Relaxed point defects in BaTi6O13 (P-1)

Each is one defect in a periodic cell, named by the atoms that it adds and removes. Nearby atoms may have rearranged, and its site needn't be the most stable one. Unless it was free, the lattice is the bulk crystal's, which may come from another functional.

Pt in place of one Ti atom (Ba6O78PtTi35), loosely relaxed in r2SCAN:
120
Lattice="-4.865 1.95 9.3231 -6.4696 4.5914 -9.3515 -11.1079 -6.6415 -0.0006" pbc="T T T"
Ba -15.807 -1.607 -8.165
O -13.578 0.191 -8.033
Ti -8.528 2.631 -7.035
Ti -13.099 1.847 -6.745
O -7.758 4.288 -5.995
O -12.009 0.513 -5.917
O -14.752 1.435 -5.86
O -7.276 1.474 -5.858
O -5.116 3.425 -5.824
O -14.123 -1.335 -5.743
O -9.926 2.397 -5.71
O -16.856 -0.44 -5.594
O -9.35 -0.4 -5.606
Ti -14.502 -2.865 -4.664
Ti -17.503 -2.139 -4.739
Ti -15.025 -0.023 -4.651
Ti -7.536 0.017 -4.65
Ti -10.555 0.776 -4.692
Ti -10.9 3.736 -4.684
O -15.714 -1.698 -3.751
O -11.515 2.112 -3.668
O -4.023 2.151 -3.652
O -18.458 -0.784 -3.617
O -10.951 -0.754 -3.62
O -16.337 1.084 -3.543
O -8.85 1.102 -3.525
O -6.685 3.075 -3.512
O -9.426 3.932 -3.464
O -13.054 -2.6 -3.444
O -13.688 0.225 -3.381
O -6.191 0.261 -3.374
Ti -11.964 -3.939 -2.606
Ti -8.316 2.627 -2.59
Pt -20.06 -1.09 -2.361
Ti -12.907 1.915 -2.326
Ti -5.425 1.928 -2.325
Ti -12.7 -1.055 -2.201
Ti -5.213 -1.031 -2.189
O -12.062 0.518 -1.389
O -4.572 0.546 -1.38
O -10.774 -4.786 -1.303
O -11.485 -2.266 -1.319
O -19.522 0.534 -1.347
O -14.624 1.78 -1.324
O -7.124 1.781 -1.308
O -7.765 4.296 -1.32
O -15.99 -3.343 -1.205
O -8.512 -3.295 -1.179
Ba -16.738 -0.527 -1.228
Ba -9.257 -0.506 -1.217
O -12.369 3.273 -1.215
O -13.232 -4.137 -1.101
O -17.084 2.438 -1.117
O -9.586 2.488 -1.096
O -10.438 5.234 -1.078
O -14.065 -1.403 -1.046
O -6.579 -1.372 -1.034
Ti -10.841 3.606 -0.265
Ti -14.497 -3.102 -0.199
Ti -7.005 -3.071 -0.178
Ti -11.569 -3.601 0.178
Ti -15.42 2.974 0.157
Ti -7.949 3.015 0.175
O -12.012 -5.301 1.028
O -15.861 1.272 1.008
O -8.377 1.301 1.021
O -12.844 -2.569 1.082
O -5.364 -2.54 1.092
O -9.2 4.055 1.08
O -10.082 -3.368 1.193
Ba -13.178 0.412 1.192
Ba -5.718 0.427 1.196
O -13.932 3.204 1.169
O -6.444 3.225 1.187
O -14.594 -4.436 1.301
O -15.305 -1.911 1.287
O -7.825 -1.88 1.305
O -17.86 -0.653 1.349
O -10.941 2.18 1.319
O -11.676 4.699 1.257
O -10.383 -0.62 1.359
O -2.907 -0.583 1.366
Ti -17.227 0.922 2.158
Ti -9.752 0.97 2.162
Ti -2.275 0.999 2.173
Ti -17.013 -2.044 2.296
Ti -9.523 -1.993 2.306
Ti -14.11 -2.757 2.583
Ti -10.493 3.81 2.553
O -16.253 -0.365 3.344
O -13.025 -4.104 3.418
O -8.771 -0.342 3.364
O -9.392 2.498 3.418
O -15.76 -3.179 3.478
O -13.596 -1.215 3.509
O -6.115 -1.187 3.518
O -18.424 -2.257 3.621
O -10.947 -2.228 3.635
O -11.503 0.65 3.597
O -4.013 0.685 3.607
O -6.734 1.582 3.724
Ti -11.568 -3.805 4.616
Ti -14.913 -0.119 4.618
Ti -7.437 -0.086 4.63
Ti -7.943 2.769 4.633
Ti -11.899 -0.87 4.685
Ti -4.94 1.994 4.673
O -13.093 0.293 5.591
O -5.6 0.331 5.595
O -12.518 -2.5 5.681
O -8.33 1.232 5.714
O -17.345 -3.534 5.794
O -15.181 -1.568 5.829
O -7.699 -1.543 5.837
O -14.686 -4.346 5.942
O -10.433 -0.62 5.892
Ti -9.348 -1.966 6.727
Ti -13.919 -2.709 7.031
O -8.865 -0.288 8.012
Ba -6.639 1.499 8.102

Pt in place of one Ti atom (Ba6O78PtTi35, charge +2, atomic moments summing to 1.8 μB), loosely relaxed in r2SCAN:
120
Lattice="-4.865 1.95 9.3231 -6.4696 4.5914 -9.3515 -11.1079 -6.6415 -0.0006" pbc="T T T"
Ba -15.786 -1.566 -8.145
O -13.572 0.199 -8.024
Ti -8.531 2.632 -7.035
Ti -13.101 1.841 -6.742
O -7.752 4.287 -5.986
O -12.006 0.517 -5.911
O -14.756 1.439 -5.855
O -7.254 1.482 -5.868
O -5.111 3.446 -5.825
O -14.123 -1.322 -5.738
O -9.914 2.405 -5.7
O -16.87 -0.441 -5.577
O -9.348 -0.402 -5.607
Ti -14.483 -2.841 -4.663
Ti -17.503 -2.137 -4.742
Ti -7.527 0.024 -4.653
Ti -10.555 0.771 -4.689
Ti -10.929 3.721 -4.7
Ti -15.028 -0.016 -4.631
O -15.713 -1.692 -3.747
O -11.5 2.122 -3.662
O -4.017 2.159 -3.654
O -18.522 -0.79 -3.594
O -10.945 -0.756 -3.62
O -16.346 1.08 -3.535
O -8.846 1.095 -3.535
O -6.685 3.087 -3.501
O -9.408 3.963 -3.451
O -13.042 -2.598 -3.443
O -13.68 0.235 -3.373
O -6.196 0.279 -3.373
Ti -11.988 -3.954 -2.599
Ti -8.311 2.598 -2.602
Pt -20.089 -1.08 -2.346
Ti -12.915 1.9 -2.334
Ti -5.398 1.938 -2.328
Ti -12.684 -1.059 -2.194
Ti -5.219 -1.028 -2.192
O -19.521 0.506 -1.395
O -12.057 0.526 -1.387
O -4.57 0.552 -1.385
O -7.816 4.327 -1.366
O -10.76 -4.805 -1.313
O -11.478 -2.277 -1.316
O -14.613 1.791 -1.323
O -7.13 1.814 -1.297
O -15.99 -3.333 -1.203
O -8.508 -3.302 -1.165
Ba -16.699 -0.514 -1.212
Ba -9.26 -0.527 -1.208
O -12.353 3.296 -1.234
O -10.397 5.204 -1.175
O -13.226 -4.144 -1.097
O -17.083 2.434 -1.115
O -9.594 2.48 -1.119
O -14.05 -1.408 -1.042
O -6.58 -1.368 -1.034
Ti -14.5 -3.102 -0.193
Ti -6.984 -3.065 -0.172
Ti -10.893 3.426 -0.169
Ti -11.575 -3.603 0.181
Ti -7.952 2.943 0.203
Ti -15.41 2.976 0.16
O -12.006 -5.304 1.029
O -15.857 1.276 1.009
O -8.397 1.302 1.04
O -9.235 4.058 1.009
O -12.84 -2.574 1.09
O -5.363 -2.537 1.092
O -10.075 -3.383 1.192
Ba -13.199 0.384 1.193
Ba -5.7 0.409 1.19
O -13.92 3.209 1.166
O -6.461 3.236 1.182
O -11.659 4.704 1.239
O -14.589 -4.437 1.307
O -15.306 -1.915 1.286
O -7.823 -1.876 1.312
O -10.974 2.165 1.284
O -17.861 -0.645 1.351
O -10.382 -0.627 1.373
O -2.905 -0.582 1.374
Ti -17.218 0.929 2.161
Ti -9.766 0.922 2.217
Ti -2.267 1.004 2.175
Ti -17.016 -2.028 2.295
Ti -9.506 -2.024 2.295
Ti -14.112 -2.759 2.586
Ti -10.488 3.85 2.568
O -16.249 -0.368 3.344
O -13.034 -4.108 3.433
O -8.774 -0.327 3.362
O -9.388 2.521 3.391
O -15.762 -3.181 3.482
O -13.591 -1.219 3.515
O -6.11 -1.184 3.525
O -18.426 -2.25 3.621
O -10.95 -2.236 3.634
O -11.482 0.658 3.59
O -4.015 0.687 3.613
O -6.721 1.588 3.721
Ti -11.564 -3.779 4.598
Ti -14.907 -0.11 4.605
Ti -4.984 1.981 4.623
Ti -7.953 2.786 4.629
Ti -11.896 -0.862 4.681
Ti -7.436 -0.084 4.653
O -13.079 0.298 5.584
O -5.605 0.326 5.601
O -12.517 -2.497 5.688
O -8.334 1.239 5.701
O -17.343 -3.54 5.791
O -15.174 -1.574 5.835
O -7.701 -1.544 5.832
O -10.43 -0.617 5.886
O -14.672 -4.368 5.965
Ti -9.355 -1.959 6.729
Ti -13.95 -2.626 6.995
O -8.872 -0.286 8.007
Ba -6.663 1.488 8.116

Pt in place of one Ti atom (Ba6O78PtTi35, charge +4), loosely relaxed in r2SCAN:
120
Lattice="-4.865 1.95 9.3231 -6.4696 4.5914 -9.3515 -11.1079 -6.6415 -0.0006" pbc="T T T"
Ba -15.767 -1.559 -8.142
O -13.56 0.209 -8.015
Ti -8.542 2.629 -7.033
Ti -13.096 1.826 -6.748
O -7.752 4.289 -5.967
O -12 0.519 -5.904
O -14.753 1.441 -5.855
O -7.243 1.493 -5.863
O -5.105 3.451 -5.828
O -14.113 -1.316 -5.739
O -9.907 2.405 -5.693
O -16.866 -0.445 -5.571
O -9.343 -0.403 -5.6
Ti -17.469 -2.142 -4.762
Ti -14.462 -2.831 -4.668
Ti -10.552 0.768 -4.68
Ti -10.961 3.708 -4.728
Ti -15.014 -0.012 -4.623
Ti -7.525 0.036 -4.642
O -15.701 -1.689 -3.75
O -11.482 2.134 -3.655
O -4.011 2.164 -3.658
O -18.575 -0.798 -3.609
O -10.942 -0.758 -3.612
O -16.344 1.073 -3.534
O -8.84 1.093 -3.535
O -6.685 3.118 -3.479
O -13.027 -2.603 -3.447
O -13.666 0.233 -3.364
O -6.192 0.299 -3.372
O -9.41 3.984 -3.436
Ti -12.002 -3.967 -2.601
Ti -8.304 2.584 -2.595
Pt -20.079 -1.069 -2.365
Ti -12.912 1.903 -2.323
Ti -5.375 1.943 -2.325
Ti -12.651 -1.053 -2.207
Ti -5.213 -1.028 -2.2
O -19.511 0.495 -1.423
O -12.04 0.529 -1.387
O -4.562 0.555 -1.387
O -7.827 4.349 -1.401
O -10.738 -4.825 -1.317
O -11.468 -2.302 -1.314
O -14.604 1.792 -1.32
O -7.126 1.831 -1.288
O -15.979 -3.325 -1.202
O -8.504 -3.297 -1.154
Ba -16.655 -0.51 -1.196
Ba -9.253 -0.531 -1.2
O -12.349 3.309 -1.234
O -10.361 5.215 -1.201
O -13.213 -4.161 -1.094
O -17.079 2.427 -1.116
O -9.59 2.502 -1.134
O -14.011 -1.422 -1.039
O -6.572 -1.366 -1.038
Ti -14.492 -3.103 -0.188
Ti -6.966 -3.059 -0.177
Ti -10.904 3.421 -0.145
Ti -11.574 -3.619 0.194
Ti -7.943 2.899 0.226
Ti -15.402 2.976 0.16
O -12.004 -5.31 1.039
O -15.849 1.28 1.011
O -9.233 4.073 0.964
O -12.825 -2.579 1.098
O -5.356 -2.535 1.089
O -8.402 1.301 1.051
O -10.066 -3.396 1.195
Ba -13.194 0.378 1.188
Ba -5.685 0.393 1.186
O -13.91 3.209 1.167
O -6.453 3.235 1.18
O -11.652 4.713 1.238
O -14.577 -4.433 1.314
O -15.292 -1.915 1.283
O -7.821 -1.872 1.309
O -17.853 -0.64 1.349
O -10.974 2.174 1.279
O -10.378 -0.628 1.377
O -2.904 -0.581 1.385
Ti -17.207 0.929 2.165
Ti -2.27 1.006 2.188
Ti -17.012 -2.025 2.291
Ti -9.484 -2.036 2.281
Ti -9.778 0.895 2.253
Ti -14.107 -2.757 2.592
Ti -10.498 3.852 2.566
O -16.242 -0.371 3.343
O -8.773 -0.322 3.366
O -9.378 2.536 3.376
O -13.031 -4.109 3.451
O -15.755 -3.175 3.482
O -13.581 -1.218 3.528
O -6.108 -1.183 3.526
O -18.423 -2.25 3.613
O -10.951 -2.231 3.625
O -11.468 0.667 3.588
O -4.004 0.689 3.616
O -6.71 1.589 3.716
Ti -11.531 -3.743 4.575
Ti -14.902 -0.106 4.596
Ti -5.008 1.972 4.584
Ti -7.958 2.795 4.625
Ti -11.89 -0.844 4.68
Ti -7.438 -0.089 4.67
O -13.063 0.302 5.588
O -5.604 0.328 5.602
O -12.5 -2.503 5.698
O -8.334 1.241 5.693
O -17.335 -3.546 5.782
O -15.168 -1.57 5.839
O -7.696 -1.551 5.83
O -10.42 -0.615 5.881
O -14.652 -4.37 5.975
Ti -9.355 -1.956 6.73
Ti -13.948 -2.574 6.973
O -8.872 -0.289 8
Ba -6.667 1.483 8.126

Pt in place of one Ti atom (Ba6O78PtTi35, charge -2), loosely relaxed in r2SCAN:
120
Lattice="-4.865 1.95 9.3231 -6.4696 4.5914 -9.3515 -11.1079 -6.6415 -0.0006" pbc="T T T"
O -13.72 -0.287 -8.576
Ba -15.904 -1.673 -8.163
Ti -12.49 -0.942 -7.211
Ti -8.535 2.61 -7.033
Pt -13.128 1.668 -6.848
O -7.758 4.294 -5.996
O -11.943 0.4 -5.86
O -7.277 1.473 -5.851
O -14.134 -1.328 -5.776
O -14.841 1.427 -5.81
O -5.113 3.421 -5.82
O -9.928 2.414 -5.7
O -16.852 -0.443 -5.627
O -9.334 -0.405 -5.595
Ti -14.506 -2.881 -4.666
Ti -17.532 -2.107 -4.704
Ti -15.023 -0.029 -4.651
Ti -10.554 0.797 -4.682
Ti -10.945 3.771 -4.713
Ti -7.536 0.011 -4.637
O -15.722 -1.693 -3.76
O -11.501 2.138 -3.664
O -18.432 -0.783 -3.638
O -10.921 -0.757 -3.595
O -4.033 2.177 -3.64
O -16.334 1.077 -3.548
O -8.835 1.115 -3.518
O -6.697 3.082 -3.498
O -13.054 -2.585 -3.446
O -13.657 0.23 -3.391
O -6.189 0.28 -3.37
O -9.408 4.011 -3.438
Ti -11.952 -3.917 -2.6
Ti -8.362 2.682 -2.616
Ti -12.912 1.907 -2.345
Ti -5.443 1.928 -2.306
Ti -20.199 -1.105 -2.226
Ti -12.689 -1.047 -2.2
Ti -5.24 -1.035 -2.158
O -19.55 0.472 -1.449
O -12.055 0.523 -1.384
O -4.592 0.566 -1.35
O -10.772 -4.789 -1.303
O -11.48 -2.266 -1.318
O -14.599 1.764 -1.343
O -7.138 1.823 -1.297
O -7.863 4.345 -1.317
O -15.999 -3.315 -1.208
O -8.5 -3.3 -1.234
Ba -16.793 -0.477 -1.187
Ba -9.208 -0.541 -1.224
O -17.025 2.442 -1.187
O -12.363 3.271 -1.212
O -13.238 -4.122 -1.1
O -14.065 -1.387 -1.052
O -6.575 -1.38 -1.054
O -9.61 2.462 -1.102
O -10.446 5.206 -1.047
Ti -14.51 -3.088 -0.202
Ti -10.872 3.489 -0.195
Ti -7.051 -3.246 -0.107
Ti -15.403 2.944 0.12
Ti -11.577 -3.606 0.188
Ti -7.921 3.001 0.174
O -12.037 -5.302 1.023
O -5.329 -2.581 1.046
O -15.9 1.288 1.011
O -8.382 1.299 1.023
O -12.841 -2.556 1.075
O -9.223 4.023 1.074
O -10.093 -3.374 1.194
O -7.866 -1.904 1.235
Ba -13.202 0.401 1.201
Ba -5.752 0.352 1.209
O -13.916 3.189 1.168
O -6.446 3.213 1.191
O -14.6 -4.431 1.304
O -15.297 -1.907 1.283
O -10.971 2.166 1.299
O -11.682 4.69 1.285
O -17.868 -0.715 1.363
O -10.385 -0.619 1.363
O -2.922 -0.587 1.374
Ti -9.742 0.946 2.181
Ti -2.299 0.992 2.189
Ti -17.02 -2.013 2.31
Ti -9.516 -1.999 2.328
Ti -14.111 -2.758 2.584
Ti -10.485 3.823 2.587
O -16.263 -0.357 3.329
O -8.755 -0.326 3.346
O -13.009 -4.094 3.408
O -9.397 2.497 3.422
O -15.73 -3.159 3.496
O -13.592 -1.206 3.501
O -18.424 -2.24 3.632
O -10.942 -2.218 3.631
O -6.046 -0.937 3.605
O -11.493 0.654 3.59
O -3.977 0.738 3.618
O -6.722 1.644 3.731
Ti -11.559 -3.847 4.626
Ti -14.941 -0.102 4.584
Ti -7.366 -0.081 4.617
Ti -11.901 -0.879 4.677
Ti -4.924 2.024 4.694
Ti -7.946 2.747 4.676
O -13.07 0.298 5.592
O -12.515 -2.499 5.665
O -5.577 0.406 5.664
O -8.312 1.273 5.741
O -17.347 -3.504 5.81
O -15.182 -1.564 5.819
O -7.665 -1.529 5.836
O -10.415 -0.607 5.871
O -14.688 -4.369 5.962
Ti -9.345 -1.95 6.693
Ti -13.921 -2.722 6.99
O -8.84 -0.279 8.011
Ba -6.655 1.491 8.102

Pt in place of one Ti atom (Ba6O78PtTi35, charge -1, atomic moments summing to 0.9 μB), loosely relaxed in r2SCAN:
120
Lattice="-4.865 1.95 9.3231 -6.4696 4.5914 -9.3515 -11.1079 -6.6415 -0.0006" pbc="T T T"
Ba -15.82 -1.591 -8.134
O -13.58 0.199 -8.035
Ti -8.532 2.621 -7.044
Ti -13.098 1.861 -6.739
O -7.817 4.265 -5.995
O -12.005 0.513 -5.913
O -7.275 1.469 -5.857
O -14.077 -1.401 -5.827
O -5.126 3.433 -5.814
O -16.975 -0.505 -5.713
O -9.931 2.394 -5.714
O -9.349 -0.396 -5.607
Ti -14.492 -2.829 -4.667
Ti -17.595 -2.138 -4.728
Pt -15.128 -0.052 -4.695
Ti -7.538 0.013 -4.651
Ti -10.556 0.779 -4.694
Ti -10.874 3.745 -4.678
O -15.758 -1.718 -3.715
O -11.465 2.138 -3.651
O -18.445 -0.793 -3.628
O -10.922 -0.76 -3.606
O -4.025 2.154 -3.647
O -16.378 1.118 -3.531
O -8.847 1.109 -3.529
O -6.699 3.062 -3.503
O -9.409 4.005 -3.453
O -13.045 -2.592 -3.44
O -6.196 0.264 -3.374
O -13.515 0.269 -3.322
Ti -11.964 -3.926 -2.599
Ti -8.357 2.652 -2.593
Ti -12.899 1.845 -2.355
Ti -5.438 1.937 -2.332
Ti -20.175 -1.097 -2.206
Ti -12.671 -1.011 -2.212
Ti -5.216 -1.026 -2.189
O -19.538 0.481 -1.394
O -4.585 0.552 -1.378
O -10.763 -4.81 -1.307
O -11.447 -2.298 -1.308
Ba -16.727 -0.514 -1.253
O -12.003 0.515 -1.32
O -14.614 1.78 -1.325
O -7.138 1.812 -1.305
O -7.853 4.337 -1.322
O -15.993 -3.333 -1.214
O -8.503 -3.311 -1.196
Ba -9.253 -0.508 -1.21
O -12.358 3.273 -1.196
O -13.227 -4.134 -1.102
O -17.081 2.44 -1.12
O -9.599 2.468 -1.099
O -10.433 5.207 -1.054
O -14.054 -1.396 -1.049
O -6.583 -1.367 -1.038
Ti -14.494 -3.077 -0.221
Ti -7.005 -3.074 -0.183
Ti -10.9 3.504 -0.203
Ti -11.559 -3.584 0.167
Ti -15.429 2.961 0.16
Ti -7.953 3.01 0.178
O -12.02 -5.307 1.016
O -15.865 1.271 1.008
O -8.384 1.308 1.024
O -12.84 -2.567 1.081
O -5.353 -2.534 1.079
O -9.206 4.048 1.09
O -10.072 -3.372 1.197
Ba -13.187 0.405 1.187
Ba -5.724 0.43 1.196
O -13.933 3.192 1.167
O -6.453 3.234 1.183
O -14.601 -4.435 1.288
O -15.31 -1.911 1.276
O -7.815 -1.867 1.301
O -17.852 -0.654 1.333
O -2.916 -0.591 1.344
O -10.964 2.174 1.303
O -11.683 4.698 1.278
O -10.38 -0.614 1.366
Ti -2.29 0.999 2.144
Ti -17.243 0.924 2.165
Ti -9.754 0.958 2.177
Ti -17.013 -2.035 2.299
Ti -9.516 -2.003 2.32
Ti -14.112 -2.759 2.571
Ti -10.478 3.843 2.58
O -16.241 -0.366 3.34
O -13.063 -4.112 3.414
O -8.764 -0.31 3.36
O -9.396 2.506 3.423
O -15.764 -3.174 3.471
O -8.247 -3.043 3.505
O -13.593 -1.218 3.497
O -6.091 -1.165 3.516
O -18.422 -2.248 3.628
O -10.944 -2.239 3.629
O -11.496 0.647 3.591
O -4.02 0.691 3.595
O -6.73 1.595 3.728
Ti -11.606 -3.864 4.624
Ti -14.898 -0.121 4.617
Ti -7.409 -0.072 4.627
Ti -7.943 2.784 4.643
Ti -11.881 -0.891 4.67
Ti -4.921 2.006 4.68
O -13.088 0.287 5.577
O -5.597 0.338 5.594
O -12.536 -2.513 5.664
O -8.32 1.238 5.716
O -17.337 -3.529 5.797
O -15.173 -1.577 5.825
O -7.67 -1.533 5.84
O -10.435 -0.613 5.885
O -14.687 -4.397 5.962
Ti -9.313 -1.944 6.719
Ti -13.929 -2.728 7.011
O -8.866 -0.286 8
Ba -6.632 1.48 8.095

Pt in place of one Ti atom (Ba6O78PtTi35, charge +1, atomic moments summing to 0.9 μB), loosely relaxed in r2SCAN:
120
Lattice="-4.865 1.95 9.3231 -6.4696 4.5914 -9.3515 -11.1079 -6.6415 -0.0006" pbc="T T T"
Ba -15.799 -1.585 -8.149
O -13.574 0.196 -8.029
Ti -8.532 2.632 -7.034
Ti -13.104 1.844 -6.741
O -7.755 4.286 -5.991
O -12.01 0.513 -5.915
O -14.758 1.436 -5.856
O -7.261 1.479 -5.864
O -5.115 3.435 -5.823
O -14.124 -1.328 -5.737
O -9.922 2.398 -5.708
O -16.868 -0.441 -5.579
O -9.347 -0.403 -5.609
Ti -14.493 -2.852 -4.663
Ti -17.505 -2.142 -4.741
Ti -7.528 0.017 -4.655
Ti -10.555 0.767 -4.699
Ti -10.914 3.727 -4.684
Ti -15.033 -0.021 -4.641
O -15.716 -1.696 -3.748
O -11.513 2.108 -3.671
O -4.021 2.154 -3.654
O -18.5 -0.785 -3.6
O -10.948 -0.757 -3.621
O -16.343 1.082 -3.536
O -8.849 1.095 -3.532
O -6.69 3.081 -3.503
O -9.429 3.932 -3.457
O -13.049 -2.599 -3.443
O -13.685 0.232 -3.377
O -6.195 0.27 -3.374
Ti -11.966 -3.947 -2.607
Ti -8.324 2.606 -2.605
Pt -20.08 -1.094 -2.352
Ti -12.914 1.898 -2.34
Ti -5.415 1.935 -2.325
Ti -12.693 -1.06 -2.197
Ti -5.214 -1.027 -2.191
O -19.528 0.53 -1.355
O -12.061 0.523 -1.389
O -4.572 0.551 -1.382
O -10.771 -4.791 -1.308
O -11.482 -2.269 -1.319
O -14.615 1.79 -1.323
O -7.128 1.803 -1.302
O -7.79 4.327 -1.339
O -15.991 -3.337 -1.204
O -8.509 -3.294 -1.17
Ba -16.721 -0.519 -1.217
Ba -9.258 -0.521 -1.214
O -12.349 3.29 -1.237
O -13.229 -4.138 -1.101
O -17.083 2.437 -1.116
O -9.586 2.471 -1.109
O -10.39 5.235 -1.087
O -14.059 -1.404 -1.044
O -6.577 -1.369 -1.032
Ti -14.497 -3.103 -0.199
Ti -6.991 -3.067 -0.172
Ti -10.862 3.502 -0.223
Ti -11.573 -3.602 0.178
Ti -15.414 2.976 0.158
Ti -7.941 2.979 0.185
O -12.01 -5.302 1.029
O -15.86 1.274 1.008
O -8.382 1.308 1.03
O -9.216 4.064 1.027
O -12.843 -2.571 1.086
O -5.363 -2.538 1.093
O -10.081 -3.371 1.192
Ba -13.191 0.396 1.192
Ba -5.708 0.415 1.197
O -13.924 3.206 1.165
O -6.45 3.233 1.185
O -11.67 4.702 1.247
O -14.591 -4.437 1.304
O -15.306 -1.913 1.289
O -7.824 -1.877 1.31
O -10.953 2.18 1.293
O -17.86 -0.649 1.353
O -10.381 -0.619 1.365
O -2.905 -0.583 1.369
Ti -17.222 0.925 2.159
Ti -9.759 0.954 2.183
Ti -2.271 1.004 2.175
Ti -17.013 -2.034 2.299
Ti -9.516 -2.005 2.301
Ti -14.11 -2.757 2.583
Ti -10.496 3.834 2.553
O -16.25 -0.367 3.345
O -13.03 -4.107 3.429
O -8.775 -0.33 3.362
O -9.386 2.516 3.398
O -15.759 -3.182 3.481
O -13.592 -1.216 3.51
O -6.118 -1.188 3.523
O -18.423 -2.252 3.623
O -10.947 -2.233 3.638
O -11.489 0.657 3.59
O -4.016 0.683 3.609
O -6.724 1.584 3.723
Ti -11.571 -3.792 4.612
Ti -14.909 -0.12 4.615
Ti -7.439 -0.086 4.638
Ti -4.968 1.982 4.641
Ti -7.95 2.78 4.634
Ti -11.898 -0.869 4.683
O -13.084 0.297 5.586
O -5.604 0.326 5.601
O -12.519 -2.492 5.682
O -8.333 1.237 5.705
O -17.341 -3.538 5.791
O -15.174 -1.575 5.83
O -7.702 -1.545 5.832
O -10.431 -0.618 5.889
O -14.675 -4.379 5.954
Ti -9.352 -1.96 6.727
Ti -13.923 -2.679 7.031
O -8.866 -0.286 8.01
Ba -6.644 1.498 8.109

Pt in place of one Ti atom (Ba6O78PtTi35, charge +3, atomic moments summing to 0.9 μB), loosely relaxed in r2SCAN:
120
Lattice="-4.865 1.95 9.3231 -6.4696 4.5914 -9.3515 -11.1079 -6.6415 -0.0006" pbc="T T T"
Ba -15.786 -1.554 -8.121
O -13.572 0.203 -8.021
Ti -8.543 2.632 -7.03
Ti -13.107 1.835 -6.74
O -7.753 4.282 -5.984
O -12.01 0.517 -5.908
O -14.762 1.438 -5.854
O -7.253 1.486 -5.862
O -5.113 3.443 -5.826
O -14.121 -1.319 -5.736
O -9.918 2.406 -5.691
O -16.873 -0.444 -5.573
O -9.35 -0.402 -5.603
Ti -17.494 -2.141 -4.755
Ti -14.479 -2.834 -4.668
Ti -10.565 0.765 -4.688
Ti -10.952 3.713 -4.701
Ti -15.026 -0.015 -4.623
Ti -7.529 0.024 -4.648
O -15.711 -1.692 -3.749
O -11.499 2.121 -3.656
O -4.021 2.159 -3.655
O -18.531 -0.789 -3.6
O -10.949 -0.759 -3.617
O -16.348 1.08 -3.536
O -8.849 1.09 -3.533
O -6.7 3.109 -3.481
O -13.04 -2.603 -3.445
O -13.679 0.232 -3.366
O -6.202 0.291 -3.37
O -9.422 3.97 -3.436
Ti -11.996 -3.96 -2.602
Ti -8.33 2.587 -2.607
Pt -20.07 -1.072 -2.37
Ti -12.92 1.894 -2.329
Ti -5.397 1.945 -2.325
Ti -12.677 -1.062 -2.194
Ti -5.224 -1.026 -2.194
O -19.513 0.505 -1.409
O -12.055 0.525 -1.385
O -4.574 0.556 -1.386
O -7.814 4.363 -1.378
O -10.748 -4.826 -1.324
O -11.476 -2.294 -1.318
O -14.615 1.793 -1.32
O -7.139 1.834 -1.288
O -15.99 -3.33 -1.2
O -8.511 -3.289 -1.157
Ba -16.662 -0.508 -1.203
Ba -9.269 -0.537 -1.2
O -12.353 3.302 -1.237
O -10.357 5.207 -1.159
O -13.222 -4.153 -1.096
O -17.087 2.432 -1.114
O -9.594 2.483 -1.126
O -14.038 -1.417 -1.038
O -6.581 -1.364 -1.032
Ti -14.501 -3.106 -0.19
Ti -6.977 -3.06 -0.169
Ti -10.906 3.402 -0.153
Ti -11.582 -3.61 0.185
Ti -7.959 2.894 0.224
Ti -15.41 2.976 0.162
O -12.006 -5.309 1.032
O -15.859 1.279 1.01
O -9.243 4.075 0.97
O -12.836 -2.581 1.096
O -5.365 -2.536 1.093
O -8.406 1.289 1.054
O -10.075 -3.39 1.189
Ba -13.205 0.375 1.191
Ba -5.692 0.393 1.188
O -13.92 3.209 1.168
O -6.471 3.234 1.183
O -11.661 4.699 1.235
O -14.587 -4.439 1.31
O -15.305 -1.918 1.286
O -7.826 -1.873 1.314
O -17.863 -0.643 1.347
O -10.981 2.161 1.288
O -10.388 -0.631 1.377
O -2.913 -0.581 1.383
Ti -17.22 0.929 2.161
Ti -9.785 0.899 2.246
Ti -2.266 1.006 2.182
Ti -17.022 -2.026 2.29
Ti -9.502 -2.036 2.288
Ti -14.114 -2.761 2.59
Ti -10.502 3.85 2.566
O -16.251 -0.371 3.341
O -13.04 -4.111 3.446
O -8.782 -0.329 3.369
O -9.385 2.529 3.381
O -15.764 -3.181 3.482
O -13.592 -1.219 3.52
O -6.116 -1.185 3.529
O -18.428 -2.252 3.62
O -10.957 -2.234 3.63
O -11.479 0.661 3.59
O -4.014 0.686 3.622
O -6.722 1.586 3.711
Ti -11.551 -3.762 4.587
Ti -14.911 -0.109 4.599
Ti -5.027 1.971 4.585
Ti -7.966 2.795 4.629
Ti -11.902 -0.858 4.684
Ti -7.444 -0.09 4.665
O -13.077 0.299 5.586
O -5.616 0.327 5.606
O -12.515 -2.499 5.694
O -8.339 1.241 5.696
O -17.341 -3.547 5.788
O -15.174 -1.574 5.834
O -7.705 -1.549 5.833
O -10.433 -0.615 5.885
O -14.66 -4.379 5.973
Ti -9.362 -1.955 6.731
Ti -13.95 -2.585 6.992
O -8.878 -0.286 8.005
Ba -6.685 1.492 8.128
